Relaxed structures from a DFT study of S at the coincidence interface of Cu(111) with Ta-terminated WC-type TaN(0001)

They can include metastable forms and reference structures, such as a clean host or a free molecule. Learned potentials proposed many of the starting structures, and made any amorphous part.

A slab (Cu83N27STa36), relaxed in r2SCAN with the first 30 atoms held:
147
Lattice="7.5849 4.3791 0 -7.5849 4.3791 0 0 0 36.35" pbc="T T F"
N 2.486 1.462 13.709
N -0.051 2.927 13.709
N 5.006 2.927 13.709
N -2.579 4.377 13.709
N 2.478 4.377 13.709
N 7.534 4.377 13.709
N -0.042 5.842 13.709
N 5.014 5.842 13.709
N 2.478 7.306 13.709
Ta -0.865 1.463 15.178
Ta -3.431 2.9 15.178
Ta 1.625 2.899 15.178
Ta -5.961 4.404 15.178
Ta -0.904 4.404 15.178
Ta 4.153 4.404 15.178
Ta -3.393 5.842 15.178
Ta 1.663 5.842 15.178
Ta -0.903 7.279 15.178
Cu -1.906 1.466 17.493
Cu 0.795 1.462 17.453
Cu -5.442 3.501 17.493
Cu -0.385 3.501 17.493
Cu 4.671 3.501 17.493
Cu -2.908 3.8 17.493
Cu 2.148 3.8 17.493
Cu -4.435 5.845 17.493
Cu -1.733 5.841 17.453
Cu 0.622 5.845 17.493
Cu 3.323 5.841 17.453
Cu -0.38 8.179 17.493
Ta -0.89 1.462 6.5
Ta -3.419 2.922 6.5
Ta 1.638 2.922 6.5
Ta -5.947 4.382 6.5
Ta -0.89 4.382 6.5
Ta 4.166 4.382 6.5
Ta -3.419 5.841 6.5
Ta 1.638 5.841 6.5
Ta -0.89 7.301 6.5
N 2.481 1.462 7.971
N -0.048 2.922 7.971
N 5.009 2.922 7.971
N -2.576 4.382 7.971
N 2.48 4.382 7.971
N 7.537 4.382 7.971
N -0.048 5.842 7.971
N 5.009 5.842 7.971
N 2.481 7.301 7.971
Ta -0.89 1.462 9.386
Ta -3.419 2.922 9.386
Ta 1.638 2.922 9.386
Ta -5.947 4.382 9.386
Ta -0.89 4.382 9.386
Ta 4.166 4.382 9.386
Ta -3.419 5.841 9.386
Ta 1.638 5.841 9.386
Ta -0.89 7.301 9.386
N 2.481 1.462 10.837
N -0.048 2.922 10.837
N 5.009 2.922 10.837
N -2.576 4.382 10.837
N 2.48 4.381 10.837
N 7.537 4.381 10.837
N -0.047 5.842 10.837
N 5.009 5.841 10.837
N 2.48 7.301 10.837
Ta -0.891 1.462 12.284
Ta -3.418 2.922 12.284
Ta 1.638 2.922 12.284
Ta -5.947 4.381 12.284
Ta -0.89 4.381 12.284
Ta 4.166 4.381 12.284
Ta -3.419 5.841 12.284
Ta 1.638 5.841 12.284
Ta -0.89 7.301 12.284
Cu -0.483 0.771 19.572
Cu -4.222 2.917 19.572
Cu -1.734 2.924 19.564
Cu 0.835 2.918 19.572
Cu 3.324 2.923 19.565
Cu -5.551 5.079 19.57
Cu -3.013 5.15 19.57
Cu -0.497 5.083 19.57
Cu 4.564 5.083 19.571
Cu 2.044 5.15 19.571
Cu -1.695 7.297 19.571
Cu 0.793 7.302 19.564
Cu -2.993 2.188 21.637
Cu -0.467 2.202 21.637
Cu 2.063 2.187 21.636
Cu -6.798 4.382 21.638
Cu -4.263 4.384 21.634
Cu -1.743 4.384 21.638
Cu 0.792 4.386 21.631
Cu 3.315 4.382 21.637
Cu 5.851 4.385 21.633
Cu -2.994 6.579 21.639
Cu -0.467 6.567 21.637
Cu 2.061 6.581 21.637
Cu -1.732 1.466 23.703
Cu 0.795 1.468 23.701
Cu -5.524 3.658 23.703
Cu -2.997 3.655 23.698
Cu -0.469 3.659 23.704
Cu 2.058 3.657 23.694
Cu 4.59 3.657 23.702
Cu -4.257 5.845 23.703
Cu -1.728 5.844 23.706
Cu 0.796 5.847 23.704
Cu 3.324 5.847 23.7
Cu -0.469 8.035 23.698
Cu -0.474 0.734 25.767
Cu -4.26 2.937 25.768
Cu -1.738 2.925 25.769
Cu 0.794 2.929 25.763
Cu 3.326 2.928 25.757
Cu -5.528 5.119 25.764
Cu -2.99 5.113 25.767
Cu -0.462 5.114 25.78
Cu 2.059 5.12 25.763
Cu 4.586 5.12 25.766
Cu -1.724 7.302 25.768
Cu 0.796 7.313 25.769
Cu -3.016 2.195 27.832
Cu -0.474 2.195 27.814
Cu 2.067 2.204 27.809
Cu -6.795 4.409 27.831
Cu -4.262 4.406 27.825
Cu -1.717 4.377 27.832
Cu 0.819 4.379 27.832
Cu 3.325 4.382 27.805
Cu 5.837 4.383 27.823
Cu -2.991 6.574 27.812
Cu -0.452 6.573 27.833
Cu 2.06 6.589 27.815
Cu -1.741 1.471 29.846
Cu 0.798 1.482 29.878
Cu -5.53 3.668 29.85
Cu -3.004 3.655 29.869
Cu -0.493 3.663 29.893
Cu 4.595 3.658 29.862
Cu -4.254 5.84 29.866
Cu 3.312 5.842 29.878
Cu -1.745 5.857 29.852
Cu 0.78 5.874 29.899
Cu -0.469 8.049 29.869
S 1.915 3.754 30.167
